Relaxed structures: MgCo6GaC2

In MgCo6GaC2, the spins of the Co atoms were started parallel, alternating in sign from one plane of Co to the next, or absent. The atoms, the lattice and the sizes of the moments relaxed in each state.

MgCo6GaC2 (Fm-3m), spins ferromagnetic, relaxed in PBEsol (VASP):
{"group": "Fm-3m", "cell": {"a": 7.41}, "sites": [["C", "8c", 0.25, 0.25, 0.25], ["Co", "24d", 0, 0.25, 0.25], ["Ga", "4b", 0, 0, 0.5], ["Mg", "4a", 0, 0, 0]]}

MgCo6GaC2 (Fm-3m), spins ferromagnetic, relaxed in r2SCAN (GPAW) (doubtful):
{"group": "Fm-3m", "cell": {"a": 7.514}, "sites": [["C", "8c", 0.25, 0.25, 0.25], ["Co", "24d", 0, 0.25, 0.25], ["Ga", "4b", 0, 0, 0.5], ["Mg", "4a", 0, 0, 0]]}

MgCo6GaC2 (Fm-3m), spins alternating (111) planes, relaxed in PBEsol (VASP):
{"group": "Fm-3m", "cell": {"a": 7.409}, "sites": [["C", "8c", 0.25, 0.25, 0.25], ["Co", "24d", 0, 0.25, 0.25], ["Ga", "4b", 0, 0, 0.5], ["Mg", "4a", 0, 0, 0]]}

MgCo6GaC2 (Fm-3m), no spin, relaxed in PBEsol (VASP):
{"group": "Fm-3m", "cell": {"a": 7.409}, "sites": [["C", "8c", 0.25, 0.25, 0.25], ["Co", "24d", 0, 0.25, 0.25], ["Ga", "4b", 0, 0, 0.5], ["Mg", "4a", 0, 0, 0]]}

MgCo6GaC2 (Fm-3m), no spin, relaxed in r2SCAN (GPAW):
{"group": "Fm-3m", "cell": {"a": 7.444}, "sites": [["C", "8c", 0.25, 0.25, 0.25], ["Co", "24d", 0, 0.25, 0.25], ["Ga", "4b", 0, 0, 0.5], ["Mg", "4a", 0, 0, 0]]}
